Relaxed surfaces of NaBa3BiO6 (R-3c)

Miller indices refer to the conventional cell with roughly a = 10.4 Å, c = 11.9 Å. A slab's termination, or an adsorbate's site, needn't be the most stable one. Unless it was free, the lattice is the bulk crystal's, which may come from another functional.

A (11-20) slab (12 Ba, 4 Bi, 4 Na and 24 O atoms), relaxed in PBEsol:
44
Lattice="7.2012 0 0 -0.4386 10.0182 0 0 0 24.5909" pbc="T T F"
O 0.277 6.12 8.021
O 2.666 8.908 8.021
Ba 0.821 0.733 8.098
Ba 2.56 4.276 8.098
Ba 5.072 7.514 8.376
O 3.099 1.918 8.802
O 0.283 3.091 8.802
O 5.778 0.048 9.059
O 4.804 4.961 9.059
Bi 3.681 0.021 9.641
Na 5.291 2.505 9.586
Bi 6.902 4.988 9.641
Na 1.471 7.514 9.569
O 1.768 5.12 10.389
O 1.175 9.908 10.389
O 6.472 6.838 10.695
O 3.672 8.189 10.695
Ba 1.691 2.505 11.308
O 4.212 1.106 11.389
O 6.371 3.903 11.389
Ba 4.047 5.762 11.596
Ba 6.097 9.265 11.596
Ba 0.446 5.762 12.995
Ba 2.496 9.265 12.995
O 0.611 1.106 13.202
O 2.77 3.903 13.202
Ba 5.291 2.505 13.283
O 2.871 6.838 13.896
O 0.072 8.189 13.896
O 5.368 5.12 14.202
O 4.776 9.908 14.202
Bi 0.08 0.021 14.95
Bi 3.301 4.988 14.95
Na 1.691 2.505 15.005
Na 5.072 7.514 15.021
O 2.178 0.048 15.531
O 1.204 4.961 15.531
O 6.699 1.918 15.788
O 3.883 3.091 15.788
Ba 1.471 7.514 16.215
Ba 4.422 0.733 16.493
Ba 6.161 4.276 16.493
O 3.878 6.12 16.57
O 6.266 8.908 16.57

A (01-12) slab (18 Ba, 6 Bi, 6 Na and 36 O atoms), relaxed in PBEsol:
66
Lattice="7.2012 0 0 0 10.338 0 0 0 30.8273" pbc="T T F"
Na 5.445 0.153 7.921
Ba 4.894 6.626 8.169
O 0.061 1.181 8.687
O 3.867 4.111 8.665
O 6.007 8.645 9.167
O 2.775 6.891 9.32
Ba 2.411 1.86 9.71
Ba 6.076 3.292 9.838
O 4.747 0.76 10.142
O 1.179 4.381 10.309
Bi 3.154 5.115 10.392
Bi 6.785 10.316 10.372
O 5.251 5.861 10.522
O 1.553 9.683 10.656
Ba 0.329 7.015 11.04
Ba 3.805 8.589 11.122
O 0.055 1.699 11.62
O 3.724 3.418 11.577
O 2.728 6.168 12.197
O 6.253 9.277 12.153
Na 1.218 0.02 12.934
Ba 4.862 1.52 12.939
Na 4.88 5.201 12.889
Ba 1.263 3.626 12.959
O 7.029 6.184 13.584
O 3.403 9.318 13.605
O 2.42 1.731 14.288
O 6.016 3.436 14.287
Ba 2.252 6.979 14.636
Ba 5.854 8.511 14.625
O 4.532 5.865 15.239
O 0.917 9.657 15.257
Bi 2.943 0 15.414
Bi 6.543 5.169 15.414
O 4.968 0.681 15.57
O 1.353 4.473 15.588
Ba 0.031 1.827 16.202
Ba 3.633 3.359 16.191
O 7.071 6.902 16.54
O 3.465 8.607 16.54
O 2.482 1.02 17.223
O 6.057 4.154 17.243
Na 1.006 5.137 17.938
Ba 4.622 6.711 17.868
Ba 1.024 8.818 17.888
Na 4.667 10.318 17.893
O 3.157 4.17 18.63
O 6.833 1.061 18.674
O 5.83 8.639 19.207
O 2.161 6.92 19.25
Ba 2.081 1.749 19.705
Ba 5.556 3.323 19.787
O 4.332 0.655 20.171
O 0.634 4.477 20.305
Bi 2.731 5.223 20.435
Bi 6.301 0.022 20.456
O 4.706 5.957 20.518
O 1.139 9.578 20.685
Ba 7.01 7.046 20.989
Ba 3.475 8.478 21.117
O 3.111 3.447 21.507
O 7.079 1.693 21.66
O 5.824 9.157 22.141
O 2.019 6.227 22.162
Ba 0.992 3.712 22.658
Na 0.44 10.185 22.906

A (10-11) slab (12 Ba, 4 Bi, 4 Na and 24 O atoms), relaxed in PBEsol with the first 15 atoms held:
44
Lattice="7.2012 0 0 -0.2193 7.1979 0 0 0 29.3324" pbc="T T F"
Ba 0.032 4.856 12.794
O 3.401 1.032 12.931
O 4.957 3.631 13.138
Bi 2.943 3.034 13.516
O 0.928 2.436 13.894
O 2.485 5.035 14.101
Ba 5.853 1.212 14.238
O 6.782 5.998 15.094
Ba 2.253 0.101 15.315
Na 4.633 4.777 15.315
O 3.478 2.592 15.535
Ba 1.033 3.666 16.391
O 4.309 6.917 16.528
O 7.079 1.354 16.735
Bi 6.324 6.52 17.113
O 0.007 5.992 8.025
Na 4.948 4.763 8.218
Ba 2.488 0.533 8.314
O 3.395 2.896 8.557
Ba 1.237 3.922 9.255
O 4.48 7.001 9.328
O 0.208 1.563 9.523
Bi 6.56 6.749 9.846
O 6.009 4.706 10.385
O 1.4 6.385 10.546
Ba 4.88 2.382 10.577
O 2.37 3.493 11.552
Na 1.248 1.272 11.713
Ba 3.669 5.944 11.688
O 6.314 0.091 11.912
O 5.794 4.501 17.572
Ba 4.625 2.197 17.756
O 1.112 6.124 17.778
O 2.265 3.251 18.603
Na 1.057 1.031 18.876
Ba 3.39 5.806 18.975
O 5.863 7.043 19.202
Ba 6.996 4.642 19.972
O 3.304 0.92 20.143
O 4.768 3.355 20.488
Bi 2.642 2.867 20.607
O 0.63 2.226 20.879
O 2.153 4.788 21.125
Ba 5.696 1.139 21.268

A (21-34) slab (30 Ba, 10 Bi, 10 Na and 60 O atoms), relaxed in PBEsol:
110
Lattice="7.2012 0 0 0.4386 22.9752 0 0 0 28.3737" pbc="T T F"
O 6.327 19.562 8.195
O 7.53 22.761 8.685
Ba 1.563 13.984 9.235
Ba 0.746 17.806 9.161
O 1.229 8.99 9.381
Na 1.561 3.608 9.494
O 2.893 16.271 9.519
O 2.489 11.659 9.585
Ba 4.159 19.074 9.58
O 1.835 20.202 9.592
Bi 6.978 20.969 9.569
Ba 2.665 22.813 9.737
O 3.548 2.636 9.781
Na 4.954 15.262 9.842
Bi 3.093 9.638 9.872
O 4.96 21.665 9.938
O 3.652 7.573 10.164
O 6.357 13.302 10.176
O 4.997 10.218 10.335
Ba 5.782 1.188 10.404
Ba 4.631 5.378 10.422
O 7.16 16.008 10.767
Ba 7.309 10.897 10.928
O 6.552 19.318 10.982
O 0.917 2.206 11.233
Ba 1.243 7.237 11.321
O 2.345 4.82 11.41
O 7.528 22.06 11.458
Bi 2.935 2.717 11.814
O 1.644 13.65 11.786
O 2.599 9.739 11.91
Ba 3.874 12.282 11.861
Na 4.86 8.526 11.989
Bi 6.78 14.249 11.992
Na 1.448 19.988 11.95
O 3.464 0.688 12.119
Ba 2.495 16.206 12.111
O 3.645 18.734 12.109
O 4.757 14.888 12.197
O 4.887 3.399 12.328
O 6.004 6.352 12.346
Ba 5.115 21.296 12.578
Ba 6.075 17.581 12.768
O 6.981 9.118 13.051
O 6.372 12.503 13.148
Ba 7.18 4.023 13.345
Ba 1.026 0.227 13.44
O 7.319 15.275 13.758
O 1.161 18.319 13.751
O 2.399 2.888 13.86
O 2.612 20.931 13.874
Ba 3.637 5.409 14.033
O 1.364 6.742 13.983
Na 4.583 1.659 14.158
Bi 6.543 7.403 14.187
Na 1.302 13.146 14.216
Bi 3.162 18.89 14.187
Ba 2.248 9.396 14.34
O 4.521 8.063 14.391
O 3.486 11.917 14.513
O 3.712 16.849 14.5
O 5.163 19.461 14.623
O 6.206 22.506 14.616
Ba 4.859 14.578 14.933
Ba 5.906 10.783 15.029
O 6.715 2.302 15.226
O 6.106 5.687 15.323
Ba 7.451 20.2 15.606
Ba 1.209 16.484 15.795
O 7.082 8.453 16.028
O 0.998 11.406 16.045
O 1.567 22.892 16.177
O 2.422 14.117 16.255
O 2.679 19.047 16.265
Ba 3.829 21.574 16.263
Bi 6.307 0.557 16.382
Na 1.025 6.279 16.385
Na 4.876 17.792 16.424
Ba 2.011 2.523 16.512
O 3.286 5.066 16.463
O 4.241 1.155 16.588
Bi 2.95 12.088 16.56
O 5.997 15.72 16.916
O 3.541 9.985 16.964
Ba 4.642 7.568 17.052
O 4.968 12.6 17.141
Ba 5.777 3.908 17.446
O 6.973 18.463 17.391
O 6.365 21.772 17.607
O 0.888 4.587 18.039
Ba 1.254 9.427 17.952
Ba 7.304 13.617 17.97
O 6.73 1.504 18.198
O 2.233 7.232 18.21
O 1.364 16.115 18.435
Bi 2.793 5.167 18.502
Na 1.37 22.519 18.532
O 2.337 12.17 18.593
Ba 3.659 14.968 18.636
O 3.396 3.146 18.788
Bi 6.547 16.812 18.805
O 4.489 17.578 18.781
Ba 2.165 18.706 18.794
Na 4.324 11.197 18.88
O 3.431 21.51 18.854
O 4.657 5.815 18.993
Ba 4.322 0.821 19.138
Ba 5.578 19.974 19.213
O 5.996 15.019 19.689
O 7.198 18.219 20.179

A (23-52) slab (36 Ba, 12 Bi, 12 Na and 72 O atoms), relaxed in PBEsol:
132
Lattice="12.5989 0 0 4.6175 15.2201 0 0 0 28.4338" pbc="T T F"
Ba 7.192 8.503 8.033
O 4.884 7.411 8.165
Ba 14.561 6.93 8.331
O 15.115 9.455 8.442
O 5.554 10.42 8.383
Na 16.033 11.746 8.462
O 12.323 7.893 8.802
O 9.354 7.179 9.026
Ba 8.581 4.58 9.13
O 5.721 3.96 9.32
Bi 10.615 8.888 9.417
Bi 4.307 9.013 9.383
O 15.024 13.601 9.481
O 11.587 10.73 9.631
O 8.774 9.868 9.762
Ba 12.749 13.062 9.789
O 0.606 1.913 10.031
Ba 3.136 3.122 9.993
O 13.841 4.966 10.022
O 10.76 3.917 10.131
Ba 10.442 1.031 10.246
Na 11.614 6.131 10.152
Na 5.259 6.17 10.177
O 3.175 7.58 10.572
O 6.067 8.543 10.605
Ba 6.662 11.219 10.568
O 8.113 2.469 10.661
Ba 13.805 9.52 10.769
O 3.846 10.571 10.784
Bi 12.608 3.533 11.15
Ba 8.887 14.534 11.127
Bi 6.277 3.433 11.232
O 5.009 1.674 11.287
O 7.474 5.294 11.308
O 6.168 13.743 11.271
O 10.957 8.36 11.379
Ba 8.233 7.713 11.699
Ba 16.032 12.903 11.728
O 11.163 13.753 11.932
O 4.562 4.549 11.966
O 13.438 11.807 11.953
Na 1.02 0.79 12.108
O 13.98 14.797 12.086
Na 7.323 0.857 12.244
Ba 10.499 10.994 12.211
Ba 2.324 5.906 12.346
O 1.77 3.188 12.416
O 11.512 2.133 12.45
O 12.069 5.136 12.455
O 8.382 12.314 12.584
Ba 9.464 3.97 12.732
Ba 4.532 9.083 12.887
O 14.127 8.436 13.165
O 5.54 11.482 13.208
Bi 12.86 13.413 13.242
O 6.812 3.042 13.267
Bi 6.606 13.325 13.284
O 7.756 15.163 13.327
Ba 3.922 2.437 13.725
Ba 11.592 7.386 13.656
O 9.091 6.296 13.939
O 4.889 14.397 13.937
O 6.776 8.268 13.97
O 9.594 9.301 14.046
Ba 6.055 5.557 14.089
Na 13.801 10.683 14.156
Ba 10.66 0.527 14.344
Na 7.532 10.621 14.277
O 11.739 12.003 14.388
O 3.845 6.908 14.497
O 14.557 13.037 14.464
O 12.242 15.008 14.495
Ba 12.793 3.648 14.709
Ba 9.74 13.918 14.778
O 13.576 6.141 15.107
Bi 14.726 7.979 15.15
O 9.903 3.042 15.167
Bi 8.472 7.891 15.192
O 3.193 9.822 15.225
O 7.205 12.869 15.269
Ba 4.201 12.221 15.546
Ba 7.251 2.115 15.702
O 12.95 8.99 15.85
O 4.646 0.948 15.979
O 2.346 2.896 16.017
O 5.203 3.952 15.984
Ba 1.792 0.178 16.088
Na 9.392 5.228 16.189
Ba 10.834 10.311 16.223
Na 3.096 5.295 16.326
O 7.352 6.508 16.348
O 12.153 1.535 16.467
O 10.169 7.551 16.501
O 7.895 9.498 16.481
Ba 5.301 8.401 16.706
Ba 13.099 13.592 16.735
O 9.24 0.791 17.126
O 11.705 4.41 17.147
O 10.375 12.945 17.055
Bi 10.438 2.652 17.202
O 2.565 7.562 17.163
Bi 4.107 2.551 17.284
Ba 12.446 6.77 17.307
O 4.888 10.733 17.65
Ba 7.527 11.785 17.665
O 8.602 3.616 17.773
O 15.265 12.761 17.829
Ba 14.67 10.085 17.866
O 5.558 13.724 17.861
Ba 6.273 5.054 18.188
O 5.955 2.167 18.303
Na 16.074 15.135 18.257
Na 9.718 15.174 18.282
O 2.874 1.119 18.411
Ba 0.98 2.962 18.44
O 3.51 4.171 18.402
Ba 8.584 8.243 18.645
O 12.558 11.437 18.672
O 9.746 10.575 18.803
O 6.308 7.703 18.953
Bi 10.718 12.416 19.017
O 10.994 2.125 19.114
Bi 4.427 12.291 19.051
Ba 8.134 1.504 19.304
O 11.978 14.126 19.408
O 9.01 13.412 19.632
Na 5.299 9.558 19.972
O 6.218 11.849 19.991
O 15.779 10.885 20.05
Ba 6.771 14.375 20.103
O 16.448 13.893 20.269
Ba 14.14 12.802 20.4

A (22-43) slab (30 Ba, 10 Bi, 10 Na and 60 O atoms), relaxed in PBEsol with the first 36 atoms held:
110
Lattice="10.0278 0 0 4.6989 17.0946 0 0 0 26.1331" pbc="T T F"
Na 2.113 3.785 11.163
Bi 9.398 15.433 11.707
O 4.328 9.267 12.342
Na 11.984 9.988 12.251
Ba 8.679 12.083 12.465
O 7.566 14.658 12.484
O 5.659 6.35 12.601
O 13.294 12.061 12.627
Ba 2.113 0.499 12.687
O 2.71 5.635 12.704
Ba 10.274 6.488 12.687
O 9.611 9.452 12.742
Bi 4.541 4.542 12.795
O 14.198 16.726 12.847
Ba 8.837 2.595 12.902
O 6.373 3.448 12.885
Ba 6.97 8.584 12.902
O 3.424 2.733 12.989
O 10.516 14.117 12.963
O 6.215 11.52 13.106
Ba 5.103 14.094 13.124
O 9.454 16.911 13.247
Na 11.826 16.19 13.338
Bi 4.384 10.744 13.882
Na 6.97 5.299 14.426
O 9.342 4.578 14.518
Ba 3.665 7.394 14.641
O 12.58 9.969 14.659
O 0.645 1.661 14.776
O 8.28 7.372 14.802
O 7.724 0.946 14.88
Ba 5.26 1.799 14.863
O 4.597 4.763 14.917
Ba 11.826 12.905 14.863
O 9.185 12.037 15.023
Bi 14.254 16.947 14.97
Na 7.367 2.239 7.902
O 2.447 6.963 8.149
O 9.657 1.459 8.209
Ba 3.721 4.995 8.16
O 5.328 1.19 8.325
O 8.471 4.355 8.437
Ba 12.381 9.393 8.367
O 5.649 15.65 8.444
Ba 10.396 15.963 8.401
O 9.593 9.139 8.491
O 12.743 14.834 8.478
Ba 2.13 0.817 8.57
O 6.403 12.77 8.632
Bi 4.578 13.858 8.605
Ba 8.73 11.922 8.676
O 3.528 12.014 8.719
O 1.585 3.869 8.813
Ba 10.197 6.342 8.752
O 5.433 7.226 8.94
Na 7.248 8.527 8.89
O 4.988 8.655 9.053
Bi 9.737 3.058 9.51
O 9.333 13.947 10.12
Na 7.006 14.665 10.087
Ba 13.705 16.819 10.182
O 7.933 2.267 10.437
Ba 5.267 11.036 10.45
Ba 7.132 5.193 10.518
O 7.75 10.397 10.478
O 10.641 11.094 10.469
O 8.262 16.726 10.457
O 4.499 4.411 10.624
Bi 9.595 9.262 10.609
O 11.409 8.197 10.721
Ba 11.99 13.247 10.676
O 4.619 14.057 10.678
O 0.906 1.719 10.797
Ba 5.421 1.72 10.792
Ba 3.759 7.242 10.839
O 8.444 7.472 10.768
O 11.206 16.19 10.887
O 9.783 4.531 11.108
Ba 1.932 3.948 15.088
Ba 8.558 15.005 15.101
O 6.065 15.804 15.137
O 11.251 6.775 15.24
O 5.469 9.452 15.203
O 13.126 15.131 15.22
Ba 10.104 9.339 15.343
Na 6.812 11.477 15.54
O 4.426 12.175 15.562
Bi 9.379 6.022 16.099
Na 1.943 0.668 16.52
O 9.037 17.058 16.737
Ba 8.704 2.768 16.848
O 7.433 5.306 16.771
O 10.404 14.042 16.922
Ba 5.176 14.235 16.918
O 3.467 2.74 17.01
O 7.474 13.369 17.028
Ba 7.033 8.273 17.053
Ba 3.415 10.05 17.078
Bi 9.286 12.235 17.066
Ba 11.655 16.281 17.084
O 14.265 17.087 17.084
O 10.495 4.636 17.201
O 4.053 7.421 17.237
O 11.143 11.22 17.159
Ba 5.042 5.005 17.321
O 8.154 10.496 17.254
O 9.504 7.605 17.417
O 6.348 1.939 17.631
Na 11.757 6.726 17.65
Bi 4.445 1.413 18.232

A (01-12) slab (18 Ba, 6 Bi, 6 Na and 36 O atoms), relaxed in PBEsol with the first 32 atoms held:
66
Lattice="7.2012 0 0 0 10.338 0 0 0 31.4982" pbc="T T F"
Na 1.252 0 12.218
Ba 4.853 1.547 12.218
Ba 1.252 3.622 12.218
Na 4.853 5.169 12.218
O 7.001 6.199 12.909
O 3.401 9.308 12.909
O 2.407 1.722 13.58
O 6.007 3.447 13.58
Ba 2.253 6.98 13.973
Ba 5.853 8.527 13.973
O 4.529 5.861 14.578
O 0.928 9.646 14.578
Bi 2.943 0 14.722
Bi 6.543 5.169 14.722
O 4.957 0.692 14.866
O 1.357 4.477 14.866
Ba 0.032 1.811 15.472
Ba 3.633 3.358 15.472
O 7.079 6.891 15.865
O 3.478 8.616 15.865
O 2.485 1.03 16.536
O 6.085 4.139 16.536
Na 4.633 0 17.227
Na 1.033 5.169 17.227
Ba 4.633 6.716 17.227
Ba 1.033 8.791 17.227
O 6.782 1.03 17.918
O 3.181 4.139 17.918
O 2.188 6.891 18.589
O 5.788 8.616 18.589
Ba 2.034 1.811 18.982
Ba 5.634 3.358 18.982
O 0.224 1.279 8.042
O 3.825 3.89 8.042
Ba 2.646 1.718 8.756
Ba 6.246 3.451 8.756
O 4.762 0.574 9.512
O 1.162 4.595 9.512
Bi 6.848 0.137 9.678
Bi 3.247 5.032 9.678
O 5.144 6.008 9.895
O 1.543 9.499 9.895
Ba 0.237 6.963 10.524
Ba 3.838 8.544 10.524
O 0.065 1.745 10.926
O 3.666 3.424 10.926
O 2.652 6.273 11.405
O 6.253 9.234 11.405
O 4.301 0.675 19.561
O 0.7 4.494 19.561
Bi 2.71 5.177 19.738
Bi 6.31 10.33 19.738
O 4.725 5.963 19.876
O 1.125 9.544 19.876
Ba 7.066 7.006 20.456
Ba 3.466 8.501 20.456
O 6.9 1.697 20.79
O 3.299 3.472 20.79
O 2.235 6.237 21.508
O 5.835 9.27 21.508
Na 4.286 5.19 22.224
Na 0.686 10.317 22.224
Ba 4.512 1.747 22.308
Ba 0.911 3.422 22.308
O 2.184 1.431 22.873
O 5.784 3.738 22.873

A (21-34) slab (30 Ba, 10 Bi, 10 Na and 60 O atoms), relaxed in PBEsol:
110
Lattice="7.2012 0 0 0.4386 22.9752 0 0 0 28.4604" pbc="T T F"
O 5.465 1.336 8.45
Ba 0.461 1.557 9.133
Ba 1.648 20.809 9.224
O 6.843 10.837 9.265
O 1.676 4.099 9.54
O 7.415 12.096 9.531
O 2.503 0.048 9.59
Ba 3.896 2.808 9.608
Bi 6.801 4.92 9.625
O 2.516 18.494 9.6
Na 5.231 22.407 9.596
Na 1.818 10.573 9.658
Bi 3.468 16.467 9.712
Ba 2.629 6.791 9.93
O 4.7 5.599 9.964
O 3.704 9.371 9.972
O 3.725 14.303 10.076
O 6.482 20.198 10.209
Ba 4.944 12.171 10.391
O 5.25 17.055 10.534
Ba 6.111 8.475 10.562
O 6.356 3.299 10.884
O 7.428 22.892 10.943
O 0.222 6.143 11.217
Ba 0.354 17.817 11.17
Ba 1.445 13.834 11.299
O 1.197 9.02 11.552
O 2.676 11.61 11.747
O 2.612 16.395 11.651
Ba 4.06 19.181 11.754
O 1.768 20.46 11.82
Na 1.325 3.818 11.908
Bi 3.2 9.559 12.029
Na 5.018 15.279 12
Bi 6.927 21.135 12.016
Ba 2.24 0.032 12.162
O 3.445 2.548 12.157
O 4.93 21.788 12.238
O 3.711 7.487 12.259
O 5.231 10.079 12.436
O 6.151 13.174 12.477
Ba 4.896 5.202 12.612
Ba 5.855 1.466 12.788
O 7.163 15.946 13.061
O 6.514 19.362 13.151
Ba 1.277 7.094 13.542
Ba 0.284 10.895 13.46
O 0.938 2.187 13.784
O 2.417 4.782 13.834
O 7.455 22.123 13.849
O 1.59 13.55 13.971
O 2.744 9.694 14.097
Bi 2.943 2.751 14.23
Ba 3.896 12.273 14.194
Bi 6.763 14.238 14.23
Na 1.446 20.009 14.192
Na 4.878 8.468 14.268
Ba 2.428 16.204 14.267
O 3.58 18.783 14.363
O 4.734 14.927 14.49
O 3.468 0.72 14.626
O 6.071 6.354 14.611
O 4.948 3.315 14.677
Ba 5.047 21.383 14.919
Ba 6.04 17.582 15
O 7.011 9.115 15.309
O 6.362 12.531 15.4
Ba 7.231 4.036 15.672
Ba 0.99 0.3 15.848
O 7.374 15.303 15.983
O 1.093 18.398 16.025
O 1.394 6.689 16.222
O 2.613 20.99 16.201
O 2.441 2.954 16.303
Ba 3.646 5.47 16.298
Bi 6.598 7.342 16.444
Bi 3.124 18.918 16.431
Na 1.306 13.198 16.46
Na 4.56 1.684 16.552
O 4.556 8.017 16.64
Ba 2.264 9.296 16.706
O 3.648 16.867 16.713
O 3.712 12.082 16.81
O 5.127 19.457 16.908
Ba 4.879 14.643 17.161
O 6.102 22.334 17.243
Ba 5.97 10.66 17.29
O 6.098 5.585 17.518
O 6.731 2.202 17.576
O 1.074 11.422 17.926
Ba 7.415 20.001 17.898
Ba 1.38 16.306 18.069
O 7.043 8.279 18.251
O 2.599 14.174 18.385
O 2.62 19.106 18.488
Ba 3.695 21.685 18.53
O 1.624 22.878 18.496
Bi 2.856 12.01 18.748
Bi 6.285 0.582 18.836
Na 4.506 17.904 18.803
O 4.21 1.403 18.92
Ba 1.99 2.693 18.852
O 3.382 5.453 18.87
Na 1.093 6.07 18.864
O 3.808 9.983 18.861
O 6.11 16.381 18.929
Ba 4.676 7.668 19.236
O 6.682 17.639 19.195
Ba 5.425 3.945 19.327
O 0.42 4.165 20.01
